Relaxed structures from a DFT study of a free-standing (110) film of 8 cation layers cut from cubic (fluorite, Fm-3m) CeO2; with 6 H2O taken up on each face per 42 Å² cell

They can include metastable forms, forms that only their symmetry keeps from distorting, and reference structures, such as a clean host or a free molecule. Many lattices were held, and may come from another functional. Learned potentials proposed many of the starting structures, and made any amorphous part.

A film (16 Ce, 24 H and 44 O atoms), relaxed in r2SCAN+rVV10:
84
Lattice="5.4268 0 0 0 7.6747 0 0 0 35.8" pbc="T T F"
H 5.33 1.952 7.014
H 2.57 2 7.13
O 4.415 1.924 7.349
O 1.671 1.986 7.503
H 4.425 1.164 7.996
H 1.637 2.744 8.149
H 4.372 3.291 8.356
H 1.587 0.571 8.549
H 4.632 6.837 8.599
H 1.392 4.775 8.864
O 4.209 4.009 9.023
O 4.379 7.612 9.117
H 3.214 3.988 9.162
O 1.744 7.526 9.208
H 2.745 7.502 9.243
O 1.596 3.945 9.318
H 3.301 1.913 10.336
H 3.339 5.735 10.367
O 3.977 1.928 11.027
Ce 0.122 3.838 11.147
O 3.963 5.725 11.104
Ce 0.097 0 11.15
O 1.207 1.918 11.324
O 1.176 5.789 11.403
O 4.155 0.014 13.038
Ce 2.709 1.925 13.111
O 1.447 3.834 13.139
O 4.165 3.824 13.054
Ce 2.7 5.763 13.13
O 1.445 0.023 13.165
Ce 0.002 0.01 15.012
O 1.335 1.932 15.038
O 4.048 1.919 15.012
Ce 0 3.839 15.011
O 1.332 5.758 15.033
O 4.048 5.764 15.009
O 1.356 0.005 16.941
O 4.069 0.006 16.937
Ce 2.707 1.925 16.945
O 1.356 3.846 16.947
O 4.069 3.842 16.932
Ce 2.708 5.762 16.947
Ce 5.421 0.006 18.855
O 1.356 1.926 18.863
O 4.069 1.926 18.859
Ce 5.422 3.844 18.853
O 1.356 5.764 18.868
O 4.069 5.76 18.853
O 1.335 0.013 20.788
O 4.049 0 20.762
Ce 2.715 1.921 20.788
O 1.334 3.842 20.792
O 4.046 3.848 20.767
Ce 2.714 5.767 20.79
O 4.158 1.908 22.635
Ce 5.423 0.007 22.689
Ce 5.413 3.843 22.67
O 1.452 5.782 22.746
O 4.161 5.772 22.661
O 1.442 1.917 22.762
O 3.89 3.817 24.397
O 3.92 0.013 24.475
Ce 2.81 1.932 24.65
O 1.25 3.88 24.696
Ce 2.836 5.768 24.653
O 1.264 0.003 24.773
H 0.626 3.871 25.433
H 0.588 0.018 25.464
O 4.31 5.662 26.481
H 0.033 2.104 26.557
O 4.459 2.079 26.592
H 0.501 5.618 26.638
O 1.667 1.993 26.684
O 1.496 5.597 26.777
H 4.107 4.832 26.935
H 1.921 2.768 27.202
H 4.302 1.36 27.251
H 1.659 6.315 27.445
H 4.352 6.861 27.65
H 1.713 0.766 27.805
O 4.386 7.62 28.296
O 1.704 0.006 28.451
H 5.285 7.605 28.67
H 2.619 7.653 28.786

A film (16 Ce, 24 H and 44 O atoms), relaxed in r2SCAN+rVV10:
84
Lattice="5.4268 0 0 0 7.6747 0 0 0 35.7" pbc="T T F"
H 2.221 5.743 6.997
H 4.886 5.754 7.04
O 1.285 5.758 7.267
O 4.015 5.829 7.469
H 1.221 6.519 7.91
H 4.049 6.682 7.94
H 1.16 4.391 8.263
H 0.756 0.814 8.467
H 3.978 4.162 8.601
H 3.747 1.491 8.937
O 1.228 3.667 8.939
O 1.063 0.071 9.004
H 2.648 0.346 9.049
O 3.645 0.523 9.057
H 2.219 3.592 9.106
O 3.82 3.49 9.29
H 2.103 5.721 10.248
H 2.079 1.918 10.281
O 1.423 5.744 10.935
O 1.458 1.949 11.018
Ce 5.279 3.833 11.028
Ce 5.334 0.001 11.075
O 4.183 5.811 11.162
O 4.274 1.891 11.394
O 1.255 7.663 12.94
Ce 2.713 1.928 13.047
O 1.244 3.856 12.962
O 3.962 3.883 13.031
Ce 2.702 5.76 13.012
O 3.967 7.642 13.087
O 1.365 1.916 14.919
O 4.08 1.935 14.933
Ce 5.414 3.85 14.913
O 1.366 5.768 14.918
Ce 5.408 7.671 14.924
O 4.079 5.749 14.955
O 1.342 0.003 16.85
O 4.055 0.01 16.846
O 1.343 3.844 16.84
Ce 2.706 1.925 16.857
O 4.057 3.836 16.856
Ce 2.708 5.759 16.853
Ce 5.421 0.004 18.765
O 1.359 1.927 18.77
O 4.071 1.92 18.772
Ce 5.42 3.842 18.762
O 1.358 5.758 18.776
O 4.072 5.762 18.763
O 1.336 0.011 20.696
Ce 2.717 1.919 20.699
O 1.335 3.838 20.704
O 4.047 3.847 20.676
Ce 2.715 5.765 20.699
O 4.049 7.671 20.676
O 4.161 1.907 22.547
Ce 5.425 0.004 22.6
Ce 5.416 3.841 22.581
O 4.164 5.768 22.573
O 1.445 1.913 22.674
O 1.455 5.781 22.657
O 3.896 3.814 24.312
O 3.925 0.01 24.386
Ce 2.814 1.929 24.562
O 1.256 3.877 24.607
Ce 2.839 5.765 24.564
O 1.268 0.001 24.684
H 0.635 3.866 25.346
H 0.595 0.015 25.377
O 4.307 5.664 26.397
H 0.034 2.098 26.471
O 4.46 2.073 26.506
H 0.499 5.618 26.549
O 1.669 1.988 26.596
O 1.494 5.595 26.686
H 4.105 4.833 26.851
H 1.924 2.761 27.116
H 4.304 1.356 27.167
H 1.66 6.31 27.355
H 4.353 6.861 27.57
H 1.716 0.761 27.719
O 4.388 7.618 28.218
O 1.706 0.002 28.366
H 5.288 7.603 28.589
H 2.62 7.65 28.703

A film (16 Ce, 24 H and 44 O atoms), relaxed in r2SCAN+rVV10:
84
Lattice="5.4268 0 0 0 7.6747 0 0 0 36" pbc="T T F"
H 5.258 5.922 6.982
H 1.486 2.027 7.134
O 0.958 1.878 7.921
O 5.173 5.66 7.9
H 4.937 6.501 8.414
H 1.118 2.688 8.508
H 4.34 4.296 8.639
H 4.785 0.832 8.784
H 1.597 0.559 8.89
H 1.169 4.69 8.967
O 4.533 0.063 9.319
O 4.023 3.665 9.319
H 3.025 3.787 9.387
O 1.422 3.909 9.49
H 2.91 7.642 9.499
O 1.912 7.59 9.563
H 3.395 1.869 10.587
H 3.277 5.738 10.587
O 3.957 5.77 11.274
Ce 0.126 0.002 11.418
O 3.974 1.905 11.359
Ce 0.08 3.832 11.402
O 1.197 1.933 11.593
O 1.166 5.76 11.662
O 4.148 3.85 13.294
O 4.164 7.66 13.306
O 1.451 0.018 13.41
Ce 2.697 1.925 13.374
O 1.434 3.829 13.408
Ce 2.703 5.758 13.372
Ce 5.423 0.002 15.267
O 1.328 1.922 15.297
O 4.045 1.924 15.258
Ce 0 3.841 15.266
O 1.333 5.76 15.282
O 4.046 5.754 15.269
O 4.066 0.006 17.186
Ce 2.705 1.921 17.198
O 1.354 3.845 17.196
O 4.068 3.836 17.189
Ce 2.706 5.759 17.199
O 1.353 7.674 17.198
Ce 5.42 0.002 19.107
O 1.354 1.923 19.114
O 4.068 1.921 19.111
Ce 5.42 3.84 19.105
O 1.354 5.758 19.121
O 4.068 5.758 19.104
O 1.334 0.009 21.038
Ce 2.714 1.917 21.039
O 1.334 3.837 21.044
O 4.045 3.845 21.018
Ce 2.713 5.764 21.04
O 4.048 7.67 21.015
Ce 5.423 0.003 22.941
O 4.159 1.904 22.886
Ce 5.413 3.839 22.92
O 4.161 5.768 22.912
O 1.443 1.912 23.013
O 1.452 5.78 22.997
O 3.891 3.813 24.647
O 3.923 0.008 24.73
Ce 2.812 1.927 24.901
O 1.251 3.875 24.944
Ce 2.836 5.763 24.904
O 1.265 0 25.025
H 0.588 0.014 25.715
H 0.63 3.864 25.683
O 4.309 5.649 26.734
H 0.033 2.106 26.806
O 4.459 2.079 26.842
O 1.667 1.996 26.934
H 0.5 5.607 26.885
O 1.496 5.587 27.024
H 4.107 4.819 27.187
H 4.305 1.355 27.497
H 1.922 2.769 27.453
H 1.658 6.309 27.686
H 4.353 6.851 27.889
H 1.715 0.765 28.04
O 4.389 7.615 28.53
O 1.708 0 28.681
H 5.288 7.6 28.905
H 2.623 7.648 29.018

A film (16 Ce, 24 H and 44 O atoms), relaxed in r2SCAN+rVV10:
84
Lattice="5.4268 0 0 0 7.6747 0 0 0 35.7" pbc="T T F"
H 2.464 1.949 7.009
H 5.129 1.948 7.039
O 1.527 1.96 7.279
O 4.254 2.022 7.458
H 1.456 2.705 7.943
H 4.278 2.882 7.915
H 1.428 0.691 8.358
H 4.257 0.127 8.479
H 0.905 4.602 8.494
H 3.926 5.383 8.944
O 3.838 4.401 9.036
O 1.242 3.891 9.055
H 2.85 4.207 9.054
O 1.478 7.662 9.06
O 4.057 7.2 9.215
H 2.463 7.486 9.163
H 3.189 1.889 10.186
H 2.132 5.745 10.242
O 3.883 1.965 10.855
O 1.54 5.794 11
Ce 5.393 7.673 11.049
Ce 0.003 3.844 11.083
O 1.092 1.935 11.267
O 4.372 5.734 11.443
O 4.039 0.135 12.98
Ce 2.626 1.924 13.009
O 4.048 3.707 13.021
O 1.337 3.93 12.997
Ce 2.762 5.767 13.048
O 1.329 7.603 13.015
Ce 5.413 0.015 14.922
O 1.32 1.934 14.897
Ce 5.409 3.835 14.927
O 4.082 5.772 14.897
O 4.036 1.909 14.987
O 1.366 5.754 14.972
O 1.338 0.026 16.838
O 4.057 3.866 16.838
Ce 2.706 1.922 16.859
O 1.341 3.822 16.863
Ce 2.693 5.763 16.862
O 4.053 7.656 16.867
Ce 5.406 0.007 18.769
O 1.348 1.902 18.789
O 4.06 1.948 18.762
Ce 5.42 3.841 18.766
O 4.055 5.737 18.789
O 1.344 5.782 18.765
O 4.075 0.019 20.641
Ce 2.7 1.914 20.706
O 1.319 3.848 20.655
O 4.029 3.832 20.732
Ce 2.702 5.768 20.701
O 1.365 7.671 20.732
Ce 0.059 0.006 22.621
O 4.07 1.795 22.647
O 1.353 2.002 22.616
Ce 5.349 3.838 22.581
O 1.351 5.673 22.628
O 4.065 5.896 22.611
O 3.746 3.866 24.194
O 1.594 7.666 24.357
Ce 2.689 5.76 24.545
Ce 2.709 1.932 24.579
O 1.148 3.82 24.626
O 4.226 7.646 24.776
H 0.563 3.851 25.39
H 4.905 0.044 25.461
O 4.004 2.396 26.44
O 1.156 1.937 26.545
H 0.166 2.097 26.472
O 4.303 5.204 26.598
H 5.292 5.394 26.575
O 1.47 5.721 26.58
H 4.203 4.225 26.697
H 1.807 5.004 27.134
H 3.819 1.794 27.179
H 1.269 1.258 27.262
H 1.457 6.933 27.681
H 4.078 6.721 27.778
O 4.11 7.59 28.217
O 1.409 0.003 28.349
H 5.015 7.65 28.574
H 2.319 0.062 28.691

A film (16 Ce, 24 H and 44 O atoms), relaxed in r2SCAN+rVV10:
84
Lattice="5.4268 0 0 0 7.6747 0 0 0 35.6" pbc="T T F"
H 0.308 1.947 7.016
H 2.977 1.94 6.986
O 3.912 1.949 7.262
O 1.186 2.025 7.429
H 3.979 2.692 7.927
H 1.158 2.883 7.89
H 3.994 0.682 8.346
H 1.161 0.125 8.46
H 4.52 4.591 8.478
H 1.498 5.379 8.929
O 4.182 3.881 9.04
H 2.575 4.201 9.039
O 1.587 4.397 9.022
O 3.938 7.659 9.053
O 1.36 7.198 9.196
H 2.951 7.484 9.152
H 2.233 1.882 10.171
H 3.296 5.737 10.227
O 1.541 1.959 10.841
O 3.885 5.784 10.988
Ce 0.029 7.669 11.036
Ce 5.423 3.841 11.07
O 4.333 1.934 11.254
O 1.054 5.734 11.428
O 1.386 0.13 12.974
Ce 2.8 1.921 12.996
O 1.376 3.703 13.001
O 4.088 3.926 12.99
Ce 2.664 5.764 13.035
O 4.096 7.6 12.995
Ce 0.016 0.011 14.909
O 4.106 1.921 14.884
Ce 0.016 3.831 14.914
O 1.344 5.759 14.885
O 1.39 1.918 14.973
O 4.06 5.763 14.958
O 4.085 0.022 16.846
Ce 2.723 1.92 16.845
O 4.09 3.822 16.827
O 1.374 3.86 16.847
Ce 2.735 5.76 16.849
O 1.369 7.654 16.831
Ce 0.009 0.004 18.755
O 1.371 1.901 18.755
O 4.083 1.944 18.768
Ce 0.022 3.838 18.751
O 4.088 5.737 18.753
O 1.377 5.777 18.773
O 4.103 0.006 20.627
O 1.347 3.835 20.642
O 1.393 0.002 20.716
Ce 2.729 1.912 20.692
O 4.057 3.839 20.715
Ce 2.729 5.766 20.686
Ce 0.086 0.002 22.605
O 4.099 1.793 22.627
O 1.383 1.998 22.605
Ce 5.377 3.834 22.565
O 1.374 5.671 22.611
O 4.089 5.895 22.599
O 3.766 3.864 24.171
O 1.618 7.664 24.346
Ce 2.709 5.756 24.531
Ce 2.742 1.928 24.564
O 1.171 3.811 24.613
O 4.253 7.639 24.759
H 4.945 0.041 25.43
H 0.58 3.859 25.372
H 0.241 2.113 26.45
O 4.076 2.399 26.402
O 1.228 1.939 26.55
O 4.299 5.199 26.578
H 5.288 5.395 26.56
O 1.468 5.715 26.559
H 4.212 4.217 26.67
H 3.876 1.799 27.139
H 1.806 5.005 27.121
H 1.283 1.24 27.255
H 3.872 6.712 27.711
H 1.265 6.904 27.673
O 3.899 7.57 28.171
O 1.199 7.647 28.339
H 3.021 7.649 28.585
H 0.263 7.656 28.614

A film (16 Ce, 24 H and 44 O atoms), relaxed in r2SCAN+rVV10:
84
Lattice="5.4268 0 0 0 7.6747 0 0 0 35.6" pbc="T T F"
H 5.024 1.983 6.981
H 2.295 1.895 7.095
O 4.115 1.922 7.326
O 1.39 1.833 7.45
H 1.358 0.963 7.887
H 4.166 1.174 7.991
H 3.972 3.174 8.412
H 1.096 3.71 8.48
H 4.525 6.922 8.526
H 1.488 6.144 8.961
O 3.857 3.852 9.13
O 1.589 7.122 9.06
H 2.579 7.31 9.084
O 4.185 7.635 9.083
H 2.867 4.016 9.197
O 1.28 4.315 9.217
H 2.194 1.964 10.2
H 3.288 5.772 10.268
O 1.517 1.89 10.886
O 3.867 5.741 11.037
Ce 5.407 0.003 11.118
Ce 5.423 3.85 11.085
O 4.311 1.908 11.306
O 1.038 5.784 11.466
O 1.355 0.139 13.05
Ce 2.775 1.924 13.04
O 1.359 3.714 13.016
O 4.069 3.92 13.045
O 4.067 7.592 13.035
Ce 2.638 5.757 13.08
O 4.081 1.917 14.929
O 1.318 5.753 14.93
Ce 5.419 0.013 14.962
O 1.365 1.936 15.018
Ce 5.416 3.833 14.957
O 4.035 5.766 15.006
O 4.062 0.026 16.893
Ce 2.697 1.928 16.887
O 4.066 3.822 16.874
O 1.349 3.867 16.896
Ce 2.71 5.759 16.891
O 1.347 7.657 16.875
Ce 5.413 0.008 18.802
O 1.342 1.911 18.79
O 4.055 1.943 18.819
Ce 5.421 3.841 18.812
O 4.058 5.743 18.797
O 1.346 5.778 18.818
O 1.36 0.02 20.741
O 4.077 0.002 20.692
Ce 2.7 1.926 20.72
O 1.344 3.83 20.692
Ce 2.695 5.762 20.713
O 4.048 3.848 20.77
Ce 0.02 0.009 22.643
O 1.305 1.971 22.64
O 1.298 5.722 22.597
O 4.009 1.83 22.676
Ce 5.366 3.841 22.689
O 4.02 5.854 22.672
O 3.888 3.837 24.415
O 1.502 7.668 24.414
Ce 2.615 1.994 24.524
Ce 2.641 5.712 24.486
O 1.29 3.862 24.558
O 4.154 0.01 24.796
H 4.915 0.008 25.394
H 0.365 4.488 25.949
O 1.225 1.915 26.644
H 0.318 2.279 26.61
O 3.953 2.222 26.753
O 0.152 5.013 26.753
H 4.594 5.073 26.805
O 2.966 5.532 26.789
H 1.092 1.053 27.109
H 3.613 3.036 27.147
H 2.217 5.112 27.232
H 3.668 1.463 27.34
H 0.573 6.533 27.554
H 3.221 6.908 27.585
O 0.625 7.369 28.067
O 3.35 0.059 28.155
H 5.144 7.511 28.393
H 2.5 0.106 28.619
